Relaxed structures from a DFT study of an adlayer of ScCp on Al/Sc-terminated Al3Sc(111)

They can include metastable forms and reference structures, such as a clean host or a free molecule. Learned potentials proposed many of the starting structures, and made any amorphous part.

A slab (Al84C45H45Sc37), relaxed in rev-vdW-DF2 with the first 56 atoms held:
211
Lattice="15.3199 0 0 -7.66 13.2674 0 0 0 27.5" pbc="T T F"
Sc 0 0 6
Al 7.66 0 6
Al 2.736 0.948 6
Al 10.396 0.948 6
Sc 5.471 1.895 6
Al 13.131 1.895 6
Al 0.547 2.843 6
Al 8.207 2.843 6
Al 3.283 3.791 6
Sc 10.943 3.791 6
Al -1.641 4.738 6
Al 6.019 4.738 6
Sc 1.094 5.686 6
Al 8.754 5.686 6
Al -3.83 6.634 6
Al 3.83 6.634 6
Al -1.094 7.581 6
Sc 6.566 7.581 6
Al 1.641 8.529 6
Al 9.301 8.529 6
Sc -3.283 9.477 6
Al 4.377 9.477 6
Al -0.547 10.424 6
Al 7.113 10.424 6
Al -5.471 11.372 6
Sc 2.189 11.372 6
Al -2.736 12.32 6
Al 4.924 12.32 6
Al 6.019 0.316 8.364
Al 13.678 0.316 8.364
Al 1.094 1.264 8.364
Sc 8.754 1.264 8.364
Al 3.83 2.211 8.364
Al 11.49 2.211 8.364
Sc -1.094 3.159 8.364
Al 6.566 3.159 8.364
Al 1.641 4.107 8.364
Al 9.301 4.107 8.364
Sc 4.377 5.054 8.364
Al 12.037 5.054 8.364
Al -0.547 6.002 8.364
Al 7.113 6.002 8.364
Al 2.189 6.95 8.364
Sc 9.848 6.95 8.364
Al -2.736 7.897 8.364
Al 4.924 7.897 8.364
Sc 0 8.845 8.364
Al 7.66 8.845 8.364
Al -4.924 9.793 8.364
Al 2.736 9.793 8.364
Al -2.189 10.74 8.364
Sc 5.471 10.74 8.364
Al 0.547 11.688 8.364
Al 8.207 11.688 8.364
Sc -4.377 12.636 8.364
Al 3.283 12.636 8.364
Sc 12.03 0.623 10.692
Sc 2.161 2.536 10.703
Sc -2.179 6.339 10.689
Sc 3.271 8.225 10.698
Al 1.087 10.099 10.746
Sc 8.778 10.122 10.708
Al 3.841 11.041 10.747
Sc -1.106 12.007 10.7
Al 1.636 12.962 10.738
Al 4.366 0.648 10.784
Al -0.573 1.59 10.784
Al 7.11 1.584 10.77
Al 9.855 2.518 10.775
Al 4.932 3.484 10.776
Al 12.588 3.487 10.772
Al -0.028 4.42 10.777
Sc 7.684 4.419 10.76
Al 2.737 5.38 10.754
Al 10.407 5.39 10.786
Al 5.478 6.312 10.788
Al 0.548 7.284 10.797
Al 8.239 7.27 10.795
Al -4.375 8.217 10.78
Al -1.635 9.164 10.761
Al 6.023 9.164 10.79
Al -3.837 11.087 10.786
Al 6.573 11.996 10.76
Al -6.03 12.96 10.786
Al 3.35 3.851 13.038
Al -0.571 10.441 13.042
Al 4.941 12.185 13.026
Al 2.695 1.065 13.139
Al 13.119 1.881 13.112
Al 8.27 2.684 13.116
Al 0.395 2.866 13.113
Al -1.68 4.823 13.11
Al 3.86 6.634 13.079
Al -3.814 6.68 13.131
Al -1.084 7.605 13.144
Al 7.077 10.368 13.106
Sc 2.169 11.391 13.137
Al -0.037 13.233 13.051
Al 10.501 0.898 13.152
Sc 5.49 1.921 13.23
Sc 10.938 3.759 13.241
Al 5.943 4.769 13.18
Sc 1.12 5.662 13.23
Al 8.869 5.784 13.177
Sc 6.605 7.558 13.206
Al 1.666 8.527 13.224
Al 9.337 8.525 13.19
Al 4.385 9.429 13.232
Sc -3.265 9.521 13.198
Al -5.459 11.39 13.206
Al -2.713 12.35 13.167
Sc 7.639 13.255 13.244
H 1.963 10.845 15.156
Sc 7.735 4.288 15.288
H 1.091 6.299 15.26
H -7.21 13.001 15.252
Sc 8.847 0.826 15.431
Sc 1.995 3.058 15.426
H 10.45 3.485 15.38
Sc -4.402 12.874 15.405
Sc 12.51 0.301 15.496
Sc -0.033 9.207 15.513
Sc -1.574 3.328 15.552
C 1.48 5.264 15.631
Sc 8.623 10.166 15.598
H 3.758 5.071 15.671
Sc 2.942 7.417 15.702
H -3.216 9.006 15.669
H 6.319 10.866 15.668
H -1.818 6.7 15.794
H -0.617 11.699 15.759
C 1.644 11.736 15.751
C 7.117 12.989 15.786
H 10.043 7.383 15.948
C 11.35 3.624 16.013
H 11.619 5.83 16.039
H 4.114 10.154 16.145
H 7.393 7.397 16.167
C 2.821 5.115 16.26
C -2.326 8.822 16.28
C 6.477 11.781 16.262
C 0.32 11.946 16.274
C -1.63 7.589 16.388
C 0.537 4.582 16.545
C 11.866 4.862 16.464
H -0.494 4.958 16.621
C 9.473 8.056 16.584
C 2.561 12.397 16.633
C 14.46 0.762 16.734
H 5.659 8.048 16.727
C 8.058 8.072 16.707
H 3.621 12.132 16.7
H -0.33 1.724 16.805
H 6.577 1.721 16.825
C 11.893 2.586 16.84
C 3.851 9.345 16.821
H 11.438 1.582 16.953
H 4.281 2.162 17.061
C 7.001 2.692 17.084
H 5.2 4.02 17.069
C 4.675 8.235 17.133
C 6.264 3.894 17.238
C -1.769 9.719 17.225
C 2.376 0.991 17.305
C 3.779 1.218 17.255
H 1.586 1.743 17.322
C 8.37 2.993 17.333
H 9.201 2.291 17.432
C -0.631 7.734 17.384
C 9.99 9.068 17.43
H -2.076 10.749 17.38
C 2.631 4.411 17.51
C 2.595 9.146 17.458
H 1.784 9.87 17.507
C 5.797 12.089 17.466
C 0.446 12.736 17.452
C -2.603 4.612 17.563
C 7.165 4.924 17.613
C 7.709 9.085 17.64
H -4.278 9.268 17.596
H -2.173 13.088 17.577
C -3.244 13.257 17.558
C 1.281 4.156 17.701
C 8.47 4.377 17.655
H 0.06 6.958 17.704
C -5.508 12.899 17.651
C 1.812 13.004 17.676
C 13.648 0.181 17.763
C 12.731 3.222 17.814
H 6.904 5.954 17.841
C -4.243 12.287 17.821
H -6.483 12.455 17.831
H 9.386 4.907 17.907
C -0.721 9.055 17.904
C 3.948 7.368 17.988
H 6.711 9.349 17.974
H 5.191 11.392 18.044
H -2.062 5.37 18.126
C 8.902 9.704 18.075
H -4.068 11.261 18.125
H -0.359 13.105 18.081
H 3.418 4.1 18.197
C 2.666 7.926 18.186
H 4.309 6.434 18.411
H 9.881 0.309 18.508
H 13.242 0.684 18.637
H 13.278 2.74 18.62
H 0.855 3.644 18.566
H -0.102 9.485 18.689
H 1.877 7.494 18.797
H 8.967 10.5 18.813

A slab (Al84C45H45Sc37, net moment 0.5 μB), relaxed in rev-vdW-DF2 with the first 56 atoms held:
211
Lattice="15.3199 0 0 -7.66 13.2674 0 0 0 27.5" pbc="T T F"
Sc 0 0 6
Al 7.66 0 6
Al 2.736 0.948 6
Al 10.396 0.948 6
Sc 5.471 1.895 6
Al 13.131 1.895 6
Al 0.547 2.843 6
Al 8.207 2.843 6
Al 3.283 3.791 6
Sc 10.943 3.791 6
Al -1.641 4.738 6
Al 6.019 4.738 6
Sc 1.094 5.686 6
Al 8.754 5.686 6
Al -3.83 6.634 6
Al 3.83 6.634 6
Al -1.094 7.581 6
Sc 6.566 7.581 6
Al 1.641 8.529 6
Al 9.301 8.529 6
Sc -3.283 9.477 6
Al 4.377 9.477 6
Al -0.547 10.424 6
Al 7.113 10.424 6
Al -5.471 11.372 6
Sc 2.189 11.372 6
Al -2.736 12.32 6
Al 4.924 12.32 6
Al 6.019 0.316 8.364
Al 13.678 0.316 8.364
Al 1.094 1.264 8.364
Sc 8.754 1.264 8.364
Al 3.83 2.211 8.364
Al 11.49 2.211 8.364
Sc -1.094 3.159 8.364
Al 6.566 3.159 8.364
Al 1.641 4.107 8.364
Al 9.301 4.107 8.364
Sc 4.377 5.054 8.364
Al 12.037 5.054 8.364
Al -0.547 6.002 8.364
Al 7.113 6.002 8.364
Al 2.189 6.95 8.364
Sc 9.848 6.95 8.364
Al -2.736 7.897 8.364
Al 4.924 7.897 8.364
Sc 0 8.845 8.364
Al 7.66 8.845 8.364
Al -4.924 9.793 8.364
Al 2.736 9.793 8.364
Al -2.189 10.74 8.364
Sc 5.471 10.74 8.364
Al 0.547 11.688 8.364
Al 8.207 11.688 8.364
Sc -4.377 12.636 8.364
Al 3.283 12.636 8.364
Sc 12.01 0.612 10.697
Al -0.569 1.577 10.743
Sc 2.177 2.542 10.7
Sc 7.684 4.408 10.72
Al 10.405 5.371 10.735
Sc -2.171 6.315 10.705
Sc 3.291 8.229 10.686
Sc -1.087 11.989 10.713
Al 4.368 0.637 10.761
Al 7.12 1.57 10.767
Al 9.825 2.489 10.788
Al 4.923 3.492 10.762
Al 12.588 3.465 10.752
Al -0.015 4.409 10.779
Al 2.758 5.381 10.776
Al 5.483 6.326 10.759
Al 0.551 7.268 10.784
Al 8.225 7.271 10.777
Al -4.373 8.226 10.768
Al -1.624 9.152 10.794
Al 6.025 9.175 10.808
Al 1.086 10.086 10.773
Sc 8.755 10.126 10.807
Al 3.841 11.043 10.768
Al -3.829 11.071 10.777
Al 6.56 12.003 10.772
Al -6.014 12.968 10.781
Al 1.631 12.957 10.773
Al 13.032 1.872 13.019
Al 5.944 4.761 13.046
Al -3.774 6.639 13.025
Al 2.675 1.099 13.132
Al 0.465 2.858 13.096
Al 3.322 3.885 13.118
Al -1.654 4.693 13.117
Al 8.799 5.718 13.078
Al 3.863 6.64 13.104
Al 1.746 8.489 13.119
Al -5.364 11.544 13.125
Al -2.68 12.314 13.067
Al 4.853 12.301 13.084
Al 0.003 13.236 13.088
Al 10.338 0.927 13.223
Sc 5.452 1.888 13.226
Al 8.212 2.772 13.197
Sc 10.9 3.821 13.16
Sc 1.077 5.666 13.217
Al -1.124 7.537 13.214
Sc 6.634 7.567 13.249
Al 9.372 8.461 13.161
Al 4.388 9.45 13.181
Sc -3.295 9.498 13.218
Al 7.051 10.438 13.221
Al -0.555 10.451 13.219
Sc 2.178 11.331 13.152
Sc 15.289 0.03 13.255
H 5.933 2.223 15.247
H 11.473 3.682 15.265
H 0.369 5.945 15.313
Sc 8.965 10.202 15.319
H 7.562 12.73 15.291
Sc 7.645 4.606 15.374
Sc 10.087 6.718 15.423
Sc 0.19 8.8 15.436
Sc -4.094 13.044 15.428
Sc -1.168 2.578 15.467
Sc 1.977 3.07 15.535
H 5.89 7.301 15.451
H 12.484 0.017 15.573
Sc 5.457 10.948 15.597
Sc 7.917 1.162 15.691
C 5.249 1.376 15.668
H 4.621 4.951 15.742
H -1.332 12.629 15.691
C 14.715 0.306 15.839
H -2.205 5.764 15.791
H 3.633 8.401 15.844
C 11.235 4.565 15.893
C 0.96 5.27 15.966
H 2.984 6.183 15.99
C 6.234 6.455 16.062
H 2.433 10.792 16.146
H 2.807 12.939 16.149
C 13.321 0.336 16.216
C 5.773 0.133 16.258
C 5.491 5.274 16.305
C -3.142 5.545 16.303
C 2.285 5.472 16.419
C 3.967 9.2 16.503
C 4.197 1.828 16.578
H 3.917 2.889 16.64
H 10.643 2.27 16.697
C 10.08 4.691 16.72
H -2.6 8.71 16.678
C 3.334 10.463 16.668
C 9.812 0.216 16.82
C 0.103 1.084 16.818
H 9.296 3.932 16.794
C 0.348 4.268 16.799
H 1.195 1.136 16.916
C 7.348 6.463 16.949
H -0.74 4.194 16.983
H -3.653 10.622 17.024
C 9.882 1.603 17.08
H 8.053 7.287 17.065
C -1.596 8.747 17.096
C -4.725 10.561 17.196
H -1.189 10.939 17.23
C -5.652 11.638 17.223
C 6.133 4.553 17.347
H -1.034 6.582 17.297
H -5.43 12.708 17.26
C 13.193 1.14 17.377
C 11.627 6.246 17.403
C -0.768 7.628 17.381
C 5.095 9.168 17.362
C -0.847 9.919 17.373
C 2.512 4.618 17.522
H 5.76 8.322 17.496
C 9.875 9.372 17.495
H 0.681 11.94 17.473
C 1.024 12.965 17.502
C -2.612 13.151 17.472
H 10.321 8.389 17.638
C 8.385 11.119 17.563
C 4.14 0.925 17.682
C 10.346 5.72 17.672
C 4.058 11.191 17.651
H 7.499 11.721 17.745
C -0.847 1.582 17.758
H 5.817 3.597 17.761
C 1.332 3.889 17.779
C 7.26 5.296 17.758
C 0.488 8.107 17.822
C 0.438 9.521 17.828
C 8.523 9.726 17.753
H 12.261 1.388 17.879
C 8.796 1.942 17.937
H -3.21 7.039 17.965
H 3.819 12.18 18.027
H 3.44 4.555 18.088
H 1.34 7.495 18.114
H 7.733 9.053 18.071
H 1.251 10.165 18.148
C 5.149 10.396 18.065
H -2.498 12.287 18.124
C 8.064 0.764 18.198
H 8.594 2.912 18.381
H 3.458 1.006 18.53
H 9.695 6.054 18.476
H -0.643 2.21 18.621
H 1.198 3.191 18.601
H 7.939 5.01 18.556
H 7.169 0.696 18.811
H 5.878 10.67 18.824

A slab (Al84C45H45Sc37), relaxed in rev-vdW-DF2 with the first 56 atoms held:
211
Lattice="15.3199 0 0 -7.66 13.2674 0 0 0 27.5" pbc="T T F"
Sc 0 0 6
Al 7.66 0 6
Al 2.736 0.948 6
Al 10.396 0.948 6
Sc 5.471 1.895 6
Al 13.131 1.895 6
Al 0.547 2.843 6
Al 8.207 2.843 6
Al 3.283 3.791 6
Sc 10.943 3.791 6
Al -1.641 4.738 6
Al 6.019 4.738 6
Sc 1.094 5.686 6
Al 8.754 5.686 6
Al -3.83 6.634 6
Al 3.83 6.634 6
Al -1.094 7.581 6
Sc 6.566 7.581 6
Al 1.641 8.529 6
Al 9.301 8.529 6
Sc -3.283 9.477 6
Al 4.377 9.477 6
Al -0.547 10.424 6
Al 7.113 10.424 6
Al -5.471 11.372 6
Sc 2.189 11.372 6
Al -2.736 12.32 6
Al 4.924 12.32 6
Al 6.019 0.316 8.364
Al 13.678 0.316 8.364
Al 1.094 1.264 8.364
Sc 8.754 1.264 8.364
Al 3.83 2.211 8.364
Al 11.49 2.211 8.364
Sc -1.094 3.159 8.364
Al 6.566 3.159 8.364
Al 1.641 4.107 8.364
Al 9.301 4.107 8.364
Sc 4.377 5.054 8.364
Al 12.037 5.054 8.364
Al -0.547 6.002 8.364
Al 7.113 6.002 8.364
Al 2.189 6.95 8.364
Sc 9.848 6.95 8.364
Al -2.736 7.897 8.364
Al 4.924 7.897 8.364
Sc 0 8.845 8.364
Al 7.66 8.845 8.364
Al -4.924 9.793 8.364
Al 2.736 9.793 8.364
Al -2.189 10.74 8.364
Sc 5.471 10.74 8.364
Al 0.547 11.688 8.364
Al 8.207 11.688 8.364
Sc -4.377 12.636 8.364
Al 3.283 12.636 8.364
Sc 12.03 0.627 10.687
Sc 2.168 2.541 10.685
Sc -2.183 6.337 10.705
Sc 3.258 8.217 10.71
Sc 8.767 10.112 10.692
Al 3.835 11.04 10.747
Sc -1.101 12.001 10.698
Al 1.638 12.96 10.742
Al 4.37 0.645 10.769
Al -0.57 1.587 10.781
Al 7.119 1.579 10.777
Al 9.857 2.519 10.779
Al 4.941 3.481 10.772
Al 12.591 3.488 10.77
Al -0.028 4.424 10.771
Sc 7.685 4.411 10.781
Al 2.742 5.381 10.754
Al 10.402 5.388 10.803
Al 5.473 6.304 10.797
Al 0.539 7.285 10.812
Al 8.241 7.255 10.8
Al -4.379 8.209 10.783
Al -1.632 9.154 10.777
Al 6.012 9.152 10.76
Al 1.088 10.099 10.75
Al -3.838 11.082 10.774
Al 6.565 11.999 10.755
Al -6.029 12.958 10.78
Al 3.361 3.857 13.009
Al 7.032 10.374 13.036
Al 4.939 12.201 13.025
Al 10.542 0.89 13.147
Al 2.693 1.067 13.104
Al 13.143 1.881 13.106
Al 0.423 2.853 13.083
Al -1.661 4.819 13.117
Al 3.856 6.654 13.146
Al -0.578 10.427 13.056
Al -5.447 11.398 13.124
Al -2.721 12.336 13.14
Al -0.038 13.217 13.064
Sc 5.49 1.908 13.22
Al 8.284 2.665 13.163
Sc 10.953 3.752 13.238
Al 5.951 4.766 13.211
Sc 1.132 5.645 13.214
Al -3.822 6.68 13.171
Al -1.102 7.611 13.235
Sc 6.596 7.562 13.186
Al 9.309 8.515 13.178
Al 4.378 9.445 13.166
Sc -3.293 9.516 13.173
Sc 2.164 11.383 13.162
Al 8.855 5.763 13.255
Al 1.676 8.512 13.294
Sc 7.652 13.243 13.267
H 1.131 6.184 15.217
H 2.075 10.762 15.203
H -7.038 12.802 15.214
Sc 8.951 0.747 15.414
Sc 2.075 3.041 15.382
H 10.595 3.568 15.406
Sc 7.703 4.229 15.377
Sc -4.404 12.864 15.372
Sc 12.664 0.302 15.527
Sc -1.444 3.3 15.538
Sc 8.545 10.344 15.462
C 1.533 5.187 15.611
Sc 0.069 9.357 15.598
H 6.263 10.87 15.621
H 3.818 5.104 15.722
H -0.543 11.68 15.729
C 7.246 12.911 15.723
H 6.02 0.848 15.848
C 1.731 11.672 15.772
Sc 2.944 7.455 15.881
C 11.512 3.661 16.019
H -1.187 6.617 16.021
H -4.656 8.086 15.972
H 4.546 10.043 15.951
H 11.876 5.861 16.066
H 5.99 7.768 16.16
C 6.515 11.756 16.225
H 4.137 2.65 16.271
C 2.865 5.13 16.288
C 0.392 11.895 16.276
C 5.128 0.688 16.457
C 0.596 4.461 16.508
C 12.073 4.877 16.485
H 8.157 7.43 16.468
H -2.82 8.663 16.547
C 4.063 1.613 16.632
H -0.414 4.878 16.633
C 9.983 8.678 16.58
C 14.702 0.698 16.703
C -0.954 7.453 16.675
C 4.388 9.246 16.672
H 3.697 12.108 16.74
C 2.631 12.349 16.666
H -0.023 1.622 16.754
C 12.016 2.594 16.837
C 5.13 8.04 16.77
H 11.524 1.605 16.936
C 8.64 8.323 16.852
C -1.819 8.541 16.943
C -5.073 9.921 17.213
H -4.114 10.431 17.228
C -2.834 12.797 17.22
H -2.223 11.903 17.285
C 0.272 7.677 17.373
C 0.497 12.717 17.435
C 3.102 1.018 17.5
H 6.953 1.891 17.528
C 7.328 2.909 17.512
C 8.688 3.315 17.52
C 2.676 4.406 17.529
H 1.055 6.932 17.534
C 5.928 12.098 17.472
H 9.559 2.664 17.569
H 5.439 4.093 17.57
C 6.524 4.074 17.564
C -2.424 4.582 17.595
C 8.725 4.735 17.589
C 7.387 5.199 17.632
H 9.621 5.351 17.624
C 3.339 9.197 17.622
C 1.347 4.059 17.68
H 7.079 6.234 17.738
C 8.071 9.337 17.664
C 1.86 12.988 17.677
C 13.906 0.162 17.769
C 12.864 3.191 17.825
C 4.541 7.251 17.793
C -1.147 9.425 17.825
H 2.616 9.987 17.796
H 2.189 1.476 17.877
C 9.059 10.328 17.883
C -4.085 13.003 17.857
H 7.05 9.36 18.038
H -0.336 13.091 18.025
H 4.873 6.273 18.125
C 0.131 8.898 18.095
H 5.306 11.439 18.078
H 3.468 4.127 18.224
H -1.855 5.311 18.171
C 3.435 7.962 18.315
H -1.545 10.342 18.253
H 9.912 0.319 18.499
H 0.926 3.53 18.538
H -6.41 11.242 18.454
H -4.577 12.315 18.537
H 13.391 2.683 18.627
H 13.584 0.684 18.666
H 0.865 9.344 18.76
H 2.775 7.613 19.107

A slab (Al84C45H45Sc37), relaxed in rev-vdW-DF2 with the first 56 atoms held:
211
Lattice="15.3199 0 0 -7.66 13.2674 0 0 0 27.5" pbc="T T F"
Sc 0 0 6
Al 7.66 0 6
Al 2.736 0.948 6
Al 10.396 0.948 6
Sc 5.471 1.895 6
Al 13.131 1.895 6
Al 0.547 2.843 6
Al 8.207 2.843 6
Al 3.283 3.791 6
Sc 10.943 3.791 6
Al -1.641 4.738 6
Al 6.019 4.738 6
Sc 1.094 5.686 6
Al 8.754 5.686 6
Al -3.83 6.634 6
Al 3.83 6.634 6
Al -1.094 7.581 6
Sc 6.566 7.581 6
Al 1.641 8.529 6
Al 9.301 8.529 6
Sc -3.283 9.477 6
Al 4.377 9.477 6
Al -0.547 10.424 6
Al 7.113 10.424 6
Al -5.471 11.372 6
Sc 2.189 11.372 6
Al -2.736 12.32 6
Al 4.924 12.32 6
Al 6.019 0.316 8.364
Al 13.678 0.316 8.364
Al 1.094 1.264 8.364
Sc 8.754 1.264 8.364
Al 3.83 2.211 8.364
Al 11.49 2.211 8.364
Sc -1.094 3.159 8.364
Al 6.566 3.159 8.364
Al 1.641 4.107 8.364
Al 9.301 4.107 8.364
Sc 4.377 5.054 8.364
Al 12.037 5.054 8.364
Al -0.547 6.002 8.364
Al 7.113 6.002 8.364
Al 2.189 6.95 8.364
Sc 9.848 6.95 8.364
Al -2.736 7.897 8.364
Al 4.924 7.897 8.364
Sc 0 8.845 8.364
Al 7.66 8.845 8.364
Al -4.924 9.793 8.364
Al 2.736 9.793 8.364
Al -2.189 10.74 8.364
Sc 5.471 10.74 8.364
Al 0.547 11.688 8.364
Al 8.207 11.688 8.364
Sc -4.377 12.636 8.364
Al 3.283 12.636 8.364
Sc 12.012 0.612 10.698
Al -0.568 1.577 10.743
Sc 2.179 2.543 10.7
Sc 7.685 4.407 10.723
Al 10.406 5.371 10.735
Sc -2.17 6.315 10.706
Sc 3.292 8.228 10.685
Sc -1.086 11.988 10.712
Al 4.37 0.637 10.761
Al 7.12 1.57 10.767
Al 9.827 2.489 10.788
Al 4.925 3.492 10.763
Al 12.589 3.465 10.753
Al -0.014 4.409 10.779
Al 2.76 5.381 10.776
Al 5.485 6.326 10.759
Al 0.553 7.268 10.784
Al 8.226 7.271 10.778
Al -4.372 8.225 10.768
Al -1.623 9.152 10.794
Al 6.027 9.175 10.807
Al 1.087 10.086 10.772
Sc 8.757 10.127 10.807
Al 3.843 11.043 10.768
Al -3.828 11.071 10.776
Al 6.561 12.003 10.772
Al -6.012 12.969 10.781
Al 1.632 12.956 10.771
Al 13.034 1.872 13.021
Al 5.947 4.763 13.046
Al -3.771 6.641 13.026
Al 2.677 1.1 13.132
Al 0.467 2.858 13.096
Al 3.326 3.886 13.117
Al -1.651 4.694 13.117
Al 8.803 5.719 13.078
Al 3.866 6.64 13.104
Al 1.748 8.488 13.114
Al -5.362 11.545 13.125
Al -2.679 12.314 13.066
Al 4.856 12.3 13.087
Al 0.004 13.234 13.079
Al 10.341 0.925 13.221
Sc 5.456 1.888 13.231
Al 8.217 2.768 13.203
Sc 10.902 3.821 13.16
Sc 1.08 5.666 13.217
Al -1.119 7.54 13.217
Al 9.375 8.461 13.16
Al 4.39 9.448 13.179
Sc -3.293 9.499 13.217
Al 7.054 10.438 13.219
Al -0.553 10.451 13.22
Sc 2.18 11.33 13.152
Sc 15.292 0.03 13.252
Sc 6.637 7.569 13.251
H 5.946 2.214 15.254
H 11.482 3.69 15.267
H 0.384 5.954 15.312
Sc 8.967 10.201 15.317
H 7.566 12.743 15.295
Sc 7.653 4.607 15.371
Sc 10.086 6.722 15.424
Sc 0.206 8.807 15.439
Sc -4.095 13.043 15.428
Sc -1.164 2.589 15.467
Sc 1.983 3.073 15.534
H 5.892 7.298 15.454
H 12.492 0.015 15.576
Sc 5.457 10.93 15.594
Sc 7.915 1.138 15.68
C 5.255 1.368 15.668
H 4.631 4.944 15.743
H -1.341 12.612 15.685
C 14.72 0.313 15.848
H -2.202 5.778 15.782
H 3.611 8.401 15.841
C 11.245 4.571 15.897
C 0.973 5.276 15.964
H 3.001 6.181 15.989
C 6.239 6.452 16.065
H 2.431 10.804 16.137
H 2.821 12.948 16.149
C 13.326 0.346 16.217
C 5.772 0.12 16.256
C 5.5 5.268 16.306
C -3.135 5.558 16.298
C 2.298 5.473 16.417
C 3.95 9.198 16.501
C 4.205 1.823 16.58
H 3.927 2.884 16.642
H 10.631 2.28 16.683
C 10.092 4.695 16.728
H -2.589 8.721 16.663
C 3.328 10.467 16.662
C 9.819 0.221 16.817
C 0.104 1.093 16.825
H 9.309 3.939 16.806
C 0.357 4.276 16.797
H 1.196 1.145 16.927
H -0.731 4.207 16.98
C 7.355 6.461 16.95
H -3.663 10.609 17.049
C 9.874 1.61 17.068
H 8.056 7.288 17.069
C -1.588 8.754 17.088
C -4.737 10.552 17.21
H -1.176 10.944 17.232
C -5.658 11.634 17.23
C 6.145 4.547 17.346
H -1.032 6.587 17.284
H -5.428 12.702 17.27
C 13.193 1.154 17.374
C 11.634 6.26 17.398
C -0.765 7.632 17.373
C 5.075 9.157 17.363
C -0.837 9.924 17.373
C 2.522 4.619 17.521
H 5.732 8.305 17.5
C 9.855 9.366 17.5
H 0.704 11.933 17.477
C 1.036 12.962 17.5
C -2.613 13.14 17.47
H 10.294 8.38 17.645
C 8.373 11.12 17.558
C 4.057 11.191 17.646
C 4.144 0.918 17.683
C 10.357 5.729 17.675
C 8.502 9.727 17.746
H 7.488 11.726 17.735
C -0.848 1.597 17.759
H 5.832 3.589 17.758
C 1.34 3.895 17.778
C 7.27 5.293 17.758
C 0.491 8.106 17.824
C 0.444 9.52 17.835
H 12.258 1.404 17.871
C 8.782 1.943 17.921
H -3.204 7.057 17.956
H 3.827 12.182 18.019
H 3.45 4.553 18.087
H 1.339 7.491 18.118
H 7.707 9.057 18.056
C 5.139 10.386 18.064
H -2.504 12.274 18.121
C 8.064 0.758 18.189
H 1.256 10.162 18.162
H 8.569 2.912 18.361
H 3.463 1.002 18.53
H 9.708 6.06 18.481
H -0.647 2.228 18.62
H 1.202 3.198 18.601
H 7.95 5.008 18.555
H 7.169 0.684 18.801
H 5.87 10.655 18.823
